Relaxed surfaces of Ca3Mg6Si3Sn2 (P63/m)

Miller indices refer to the conventional cell with roughly a = 7.5 Å, c = 13.2 Å. A slab's termination, or an adsorbate's site, needn't be the most stable one. Unless it was free, the lattice is the bulk crystal's, which may come from another functional.

A (11-23) slab (24 Ca, 48 Mg, 24 Si and 16 Sn atoms), relaxed in r2SCAN:
112
Lattice="13.0162 0 0 6.5081 17.5074 0 0 0 25.2066" pbc="T T F"
Sn 8.59 4.172 7.408
Sn 8.595 16.059 7.378
Mg 15.058 7.606 7.529
Si 13.282 15.917 7.738
Ca 8.158 1.033 7.833
Ca 0.471 1.204 7.781
Si 15.113 10.278 7.891
Si 13.098 4.141 8.006
Mg 11.029 14.664 7.998
Mg 2.655 3.939 8.216
Ca 8.578 9.95 8.168
Mg 13.625 12.789 8.175
Mg 8.288 13.382 8.205
Mg 10.286 6.319 8.31
Mg 7.212 6.501 8.287
Ca 4.505 0.402 8.378
Mg 16.785 12.271 8.4
Mg 15.745 15.484 8.421
Mg 6.011 15.47 8.508
Sn 4.336 6.141 8.701
Mg 6.021 3.75 8.825
Si 12.936 6.34 8.773
Ca 4.74 9.28 8.79
Ca 12.523 9.281 8.793
Mg 10.852 2.965 8.855
Sn 10.828 11.922 8.903
Si 10.898 0.12 9.099
Si 6.33 11.81 9.059
Sn 2.3 1.84 10.34
Si 8.636 7.809 10.268
Si 6.542 1.666 10.414
Mg 8.535 4.536 10.37
Mg 14.967 10.667 10.617
Sn 15.275 13.561 10.556
Si 6.664 13.708 10.572
Ca 8.362 16.209 10.741
Mg 13.546 4.221 10.8
Ca 15.08 7.361 10.829
Ca 13.422 16.181 10.78
Mg 9.193 1.225 11.066
Mg 7.095 10.073 11.108
Mg 3.765 4.225 11.179
Mg 10.334 10 11.21
Mg 9.3 13.071 11.182
Mg 12.496 1.164 11.274
Mg 12.416 12.858 11.266
Ca 6.011 6.658 11.546
Ca 11.318 6.771 11.524
Ca 17.469 15.675 11.476
Mg 4.636 12.232 11.652
Sn 10.849 3.534 11.829
Si 6.384 3.629 11.855
Si 12.914 9.303 11.851
Sn 4.334 9.358 11.926
Mg 4.513 0.66 11.965
Si 10.963 15.196 12.205
Si 2.053 5.303 13.001
Mg 1.995 2.332 13.242
Sn 8.682 11.142 13.28
Si 13.118 11.196 13.356
Si 6.633 16.87 13.352
Sn 15.183 16.965 13.377
Mg 8.38 8.268 13.554
Ca 8.563 4.824 13.731
Ca 14.715 13.728 13.683
Ca 7.006 13.841 13.661
Mg 7.029 1.827 13.932
Mg 13.616 7.641 13.941
Mg 3.717 7.428 14.025
Mg 15.698 10.5 13.996
Mg 9.252 16.275 14.027
Mg 10.332 1.767 14.141
Mg 5.921 10.426 14.099
Ca 12.61 4.318 14.426
Ca 10.953 13.139 14.377
Mg 12.486 16.278 14.407
Ca 4.654 4.29 14.465
Si 6.352 6.792 14.634
Mg 11.065 9.832 14.59
Sn 10.757 6.938 14.65
Si 12.982 1.326 14.793
Mg 17.497 15.964 14.837
Sn 4.208 1.152 14.866
Si 17.397 12.69 14.939
Si 8.626 2.871 16.108
Si 6.686 8.689 16.147
Sn 15.205 8.577 16.304
Mg 8.672 0.027 16.351
Ca 8.276 11.22 16.416
Ca 13.509 11.219 16.414
Si 13.097 14.16 16.434
Mg 6.995 16.749 16.382
Sn 8.68 14.359 16.506
Mg 7.005 5.029 16.698
Ca 2.003 2.59 16.828
Mg 10.287 5.015 16.785
Mg 9.248 8.228 16.806
Mg 5.804 13.998 16.92
Mg 15.746 14.181 16.896
Mg 4.728 7.118 17.002
Mg 12.407 7.71 17.031
Ca 4.438 10.549 17.039
Mg 10.361 16.56 16.99
Mg 15.004 5.835 17.208
Si 12.934 16.358 17.2
Si 10.919 10.222 17.315
Ca 6.038 1.788 17.425
Ca 11.366 1.959 17.374
Si 12.751 4.582 17.468
Mg 10.974 12.893 17.677
Sn 4.421 4.44 17.828
Sn 17.442 16.327 17.798

A (11-20) slab (18 Ca, 36 Mg, 18 Si and 12 Sn atoms), relaxed in r2SCAN with the first 32 atoms held:
84
Lattice="13.0162 0 0 0 13.3957 0 0 0 26.2746" pbc="T T F"
Mg 10.989 1.102 11.25
Mg 10.989 5.596 11.25
Mg 8.535 7.8 11.267
Mg 8.535 12.294 11.267
Ca 0.477 3.349 11.557
Ca 8.155 3.349 11.635
Mg 0.606 7.8 12.07
Mg 0.606 12.294 12.07
Mg 3.875 7.8 12.317
Mg 3.875 12.294 12.317
Ca 4.384 3.349 12.462
Sn 2.169 1.121 13.137
Si 6.508 1.213 13.137
Si 10.847 3.349 13.137
Si 6.508 5.485 13.137
Sn 2.169 5.577 13.137
Sn 10.847 7.819 13.137
Si 6.508 7.911 13.137
Si 2.169 10.047 13.137
Si 6.508 12.183 13.137
Sn 10.847 12.275 13.137
Ca 8.632 10.047 13.813
Mg 9.141 1.102 13.958
Mg 9.141 5.596 13.958
Mg 12.41 1.102 14.204
Mg 12.41 5.596 14.204
Ca 4.861 10.047 14.639
Ca 12.539 10.047 14.717
Mg 4.481 1.102 15.007
Mg 4.481 5.596 15.007
Mg 2.027 7.8 15.025
Mg 2.027 12.294 15.025
Ca 6.833 3.349 8.009
Mg 1.846 7.166 8.046
Mg 1.846 12.927 8.046
Ca 1.823 3.349 8.053
Mg 7.082 7.97 8.567
Mg 7.082 12.123 8.567
Ca 11.013 3.349 8.658
Mg 10.29 7.925 8.689
Mg 10.29 12.169 8.689
Sn 8.678 1.094 9.19
Sn 8.678 5.603 9.19
Si 0.179 1.249 9.321
Si 0.179 5.449 9.321
Sn 4.304 7.83 9.264
Sn 4.304 12.263 9.264
Si 12.833 7.881 9.436
Si 8.649 10.047 9.448
Si 12.833 12.212 9.436
Si 4.416 3.349 9.541
Ca 2.042 10.047 9.872
Mg 2.844 1.216 10.294
Mg 2.844 5.482 10.294
Mg 5.887 1.071 10.435
Mg 5.887 5.627 10.435
Ca 11.397 10.047 10.908
Ca 5.912 10.047 10.958
Ca 7.105 3.349 15.317
Ca 1.619 3.349 15.367
Mg 7.129 7.768 15.84
Mg 7.129 12.325 15.84
Mg 10.172 7.914 15.98
Mg 10.172 12.18 15.98
Ca 10.974 3.349 16.403
Si 8.6 10.047 16.733
Si 0.183 1.184 16.839
Si 4.368 3.349 16.827
Si 0.183 5.514 16.839
Sn 8.712 1.133 17.01
Sn 8.712 5.565 17.01
Si 12.837 7.947 16.953
Si 12.837 12.147 16.953
Sn 4.338 7.792 17.085
Sn 4.338 12.301 17.085
Mg 2.727 1.227 17.586
Mg 2.727 5.471 17.586
Ca 2.003 10.047 17.617
Mg 5.934 1.272 17.707
Mg 5.934 5.426 17.707
Mg 11.17 0.468 18.229
Mg 11.17 6.23 18.229
Ca 11.194 10.047 18.222
Ca 6.184 10.047 18.266

A (10-12) slab (18 Ca, 36 Mg, 18 Si and 12 Sn atoms), relaxed in r2SCAN with the first 34 atoms held:
84
Lattice="7.5149 0 0 0 18.6779 0 0 0 29.2527" pbc="T T F"
Mg 5.627 4.449 11.953
Sn 0 10.583 12.062
Sn 3.757 13.703 12.069
Mg 5.645 1.159 12.178
Mg 6.694 13.366 12.388
Ca 5.337 16.48 12.408
Mg 2.691 0.169 13.197
Ca 1.502 15.665 13.247
Mg 0.821 3.162 13.279
Sn 3.757 2.852 13.625
Si 0 5.962 13.621
Ca 3.082 5.993 13.589
Si 3.757 9.006 13.554
Si 0 18.345 13.554
Mg 1.888 12.079 13.713
Mg 1.067 8.663 14.066
Mg 6.448 11.088 14.733
Mg 5.627 7.673 15.085
Si 0 1.406 15.244
Si 3.757 10.745 15.244
Si 0 13.789 15.177
Ca 4.433 13.758 15.21
Sn 3.757 16.899 15.174
Mg 6.694 16.59 15.52
Mg 4.824 0.905 15.601
Ca 6.013 4.086 15.552
Ca 2.177 3.271 16.391
Mg 0.821 6.385 16.411
Mg 1.87 18.592 16.621
Sn 3.757 6.048 16.73
Sn 0 9.168 16.736
Mg 1.888 15.302 16.845
Mg 2.937 8.831 17.055
Ca 1.58 11.945 17.075
Mg 1.913 5.69 8.05
Ca 5.074 1.563 8.729
Mg 4.595 7.917 8.655
Si 3.7 4.08 8.825
Sn 7.454 7.427 8.769
Mg 6.132 4.949 8.9
Ca 6.843 10.54 8.884
Si 3.883 10.428 9.148
Mg 4.659 13 9.235
Mg 5.478 15.92 9.166
Si 7.271 13.386 9.535
Mg 2.72 15.607 10.065
Mg 1.994 12.033 10.31
Sn 7.457 2.739 10.4
Si 3.719 5.922 10.477
Si 3.787 18.261 10.536
Si 0.113 15.41 10.646
Ca 0.689 18.316 10.585
Mg 2.8 2.475 10.797
Ca 2.228 8.605 10.808
Mg 0.949 5.496 11.012
Ca 5.896 7.832 11.681
Mg 4.605 10.898 11.748
Mg 6.549 14.245 17.785
Ca 5.289 11.097 18.005
Mg 4.584 17.348 17.962
Si 3.713 1.355 18.254
Ca 6.849 1.49 18.292
Si 0.036 4.48 18.254
Mg 5.575 7.6 18.325
Sn 0.021 16.941 18.305
Si 3.788 13.824 18.39
Mg 4.862 4.325 18.802
Mg 2.528 6.38 19.5
Si 3.669 9.166 19.705
Ca 0.699 9.135 19.83
Mg 1.873 3.044 19.886
Si 7.375 6.284 19.883
Mg 1.38 14.761 19.91
Sn 0.073 12.267 20.032
Si 3.812 15.703 20.05
Mg 2.896 11.703 20.163
Ca 2.169 18.257 20.209
Mg 5.415 13.776 20.681
Mg 4.724 1.988 20.821
Ca 6.082 17.398 21.03
Mg 6.699 4.175 21.364
Sn 3.716 4.546 21.536
Ca 5.066 7.261 21.531
Sn 7.477 1.438 21.597

A (11-22) slab (24 Ca, 48 Mg, 24 Si and 16 Sn atoms), relaxed in r2SCAN with the first 47 atoms held:
112
Lattice="13.0162 0 0 0 15.3596 0 0 0 28.6593" pbc="T T F"
Si 0 6.948 11.832
Si 6.508 14.628 11.832
Sn 4.339 7.029 11.877
Sn 2.169 14.708 11.877
Mg 0.606 1.809 12.034
Ca 11.369 4.351 12.097
Mg 3.875 1.689 12.249
Ca 6.031 4.312 12.165
Mg 9.141 14.323 12.602
Ca 6.985 11.7 12.686
Ca 1.647 11.662 12.754
Mg 12.41 14.203 12.817
Sn 10.847 1.304 12.974
Si 6.508 1.384 13.019
Sn 8.677 8.984 12.974
Si 0 9.064 13.019
Mg 8.535 6.122 13.533
Ca 10.892 11.257 13.475
Mg 4.481 13.81 13.517
Mg 2.633 8.565 13.68
Mg 5.902 8.445 13.895
Si 2.169 3.247 14.064
Si 4.339 10.927 14.064
Mg 0.606 5.729 14.233
Mg 3.875 5.608 14.448
Mg 2.027 0.364 14.611
Mg 10.989 8.052 14.595
Ca 8.632 2.916 14.653
Si 6.508 5.11 15.109
Si 0 12.79 15.109
Sn 10.847 5.19 15.154
Sn 8.677 12.87 15.154
Mg 7.114 15.33 15.311
Ca 4.861 2.512 15.374
Ca 12.539 2.474 15.442
Mg 10.383 15.21 15.526
Mg 2.633 12.485 15.879
Ca 8.155 9.823 16.031
Ca 0.477 9.861 15.963
Mg 5.902 12.365 16.094
Sn 2.169 7.145 16.251
Si 6.508 7.225 16.296
Sn 4.339 14.825 16.251
Si 0 14.905 16.296
Mg 2.027 4.283 16.81
Ca 4.384 9.419 16.752
Mg 10.989 11.972 16.794
Si 2.162 6.938 7.827
Mg 0.603 9.104 7.838
Mg 3.716 9.115 7.968
Mg 2.102 4.317 8.102
Ca 8.558 7.089 8.123
Sn 8.67 1.138 8.465
Sn 10.889 8.933 8.465
Si 6.238 8.909 8.796
Mg 7.29 3.598 8.93
Ca 12.504 6.214 8.918
Ca 4.848 6.319 8.858
Mg 10.393 3.3 9.077
Si 0.064 1.082 9.166
Mg 2.625 1.034 9.414
Ca 0.372 13.542 9.42
Ca 8.219 13.506 9.419
Sn 4.4 3.211 9.503
Si 0.034 3.366 9.64
Sn 2.133 10.921 9.556
Si 6.613 11.053 9.709
Mg 6.107 0.95 9.83
Mg 10.84 0.128 10.197
Ca 4.42 13.068 10.161
Mg 9.201 10.422 10.256
Mg 1.987 8.027 10.369
Mg 12.372 10.31 10.544
Si 8.709 5.188 10.644
Si 10.849 12.799 10.912
Mg 7.103 7.585 11.031
Mg 4.567 9.814 11.012
Mg 10.438 7.566 11.086
Mg 8.567 2.109 11.335
Ca 2.146 4.83 11.364
Mg 9.122 6.679 16.97
Mg 12.471 6.489 17.185
Si 8.622 1.407 17.331
Si 10.837 8.995 17.44
Mg 10.338 3.742 17.628
Mg 7.095 3.91 17.55
Mg 4.498 6.173 17.757
Ca 2.096 1.11 17.95
Mg 8.694 14.009 17.958
Si 12.963 3.251 18.341
Mg 0.413 13.199 18.277
Si 6.521 10.793 18.527
Sn 4.356 3.266 18.578
Sn 2.133 10.952 18.617
Ca 6.01 0.565 18.69
Ca 11.426 0.667 18.747
Mg 3.87 13.145 18.714
Si 6.432 13.075 18.964
Mg 9.173 10.822 19.096
Ca 7.003 7.966 19.176
Ca 1.693 7.907 19.305
Mg 12.267 10.558 19.257
Si 0.151 5.34 19.614
Sn 10.876 13.029 19.643
Sn 8.704 5.283 19.658
Mg 8.858 2.385 19.913
Ca 10.956 7.318 19.997
Mg 4.439 9.859 20.037
Mg 2.749 5.048 20.16
Mg 5.889 5.054 20.29
Si 4.359 7.211 20.322
Mg 11.32 3.731 20.551

A (10-13) slab (18 Ca, 36 Mg, 18 Si and 12 Sn atoms), relaxed in r2SCAN:
84
Lattice="7.5149 0 0 3.7574 23.6779 0 0 0 26.0429" pbc="T T F"
Ca 1.238 4.303 7.689
Mg 5.666 11.933 8.074
Mg 8.941 20.517 8.068
Mg 2.59 7.62 8.285
Ca 6.062 15.343 8.31
Mg 10.291 23.377 8.296
Si 7.704 22.796 8.572
Si 7.706 6.718 8.805
Sn 7.559 18.019 8.827
Sn 3.724 10.091 8.922
Mg 8.399 10.515 8.982
Ca 4.384 1.996 9.092
Si 7.458 2.129 9.149
Mg 4.6 18.291 9.29
Sn 3.703 5.145 9.419
Sn 3.8 20.986 9.542
Si 7.454 13.001 9.744
Ca 2.956 13.121 9.737
Mg 6.65 20.637 9.887
Mg 6.539 4.594 9.952
Si 3.835 15.915 10.23
Si 7.507 8.373 10.41
Ca 5.428 23.65 10.401
Mg 4.836 7.679 10.493
Mg 8.687 15.842 10.454
Mg 9.365 19.174 10.917
Mg 1.855 3.24 11.002
Mg 1.762 6.427 11.319
Ca 5.939 10.759 11.304
Ca 9.052 22.642 11.296
Mg 5.663 14.313 11.431
Mg 6.536 17.888 11.645
Mg 6.461 2.047 11.763
Ca 2.192 9.867 11.9
Si 3.783 1.53 12.025
Si 3.793 17.524 12.06
Mg 4.522 4.932 12.381
Ca 4.482 20.43 12.646
Sn 7.427 4.623 12.748
Mg 8.303 12.857 12.735
Sn 3.72 12.504 12.829
Si 7.529 20.449 12.84
Si 3.744 7.653 13.203
Sn 7.552 15.598 13.214
Mg 2.969 15.246 13.308
Sn 3.845 23.479 13.295
Ca 6.79 7.672 13.397
Mg 6.751 23.17 13.662
Si 3.732 2.894 14.018
Si 7.479 10.578 13.983
Ca 9.081 18.235 14.143
Mg 1.054 2.377 14.28
Mg 4.736 10.214 14.398
Mg 5.609 13.789 14.612
Ca 2.22 5.46 14.747
Ca 5.333 17.343 14.739
Mg 9.51 21.675 14.724
Mg 5.659 1.185 15.041
Mg 1.908 8.928 15.126
Ca 5.844 4.452 15.642
Mg 2.585 12.26 15.589
Si 3.765 19.73 15.633
Mg 6.436 20.423 15.55
Si 7.438 12.187 15.813
Mg 4.733 23.508 16.091
Mg 4.622 7.465 16.156
Ca 8.316 14.981 16.306
Si 3.819 15.101 16.299
Sn 7.472 7.116 16.501
Sn 7.57 22.957 16.623
Mg 6.673 9.811 16.753
Si 7.572 2.296 16.894
Ca 3.131 2.428 16.951
Mg 2.874 17.587 17.061
Sn 7.548 18.011 17.121
Sn 3.713 10.083 17.216
Si 3.566 21.384 17.238
Si 3.568 5.306 17.471
Mg 0.982 4.725 17.747
Ca 5.211 12.759 17.733
Mg 8.682 20.482 17.758
Mg 2.331 7.585 17.975
Mg 5.607 16.169 17.969
Ca 6.277 0.122 18.354
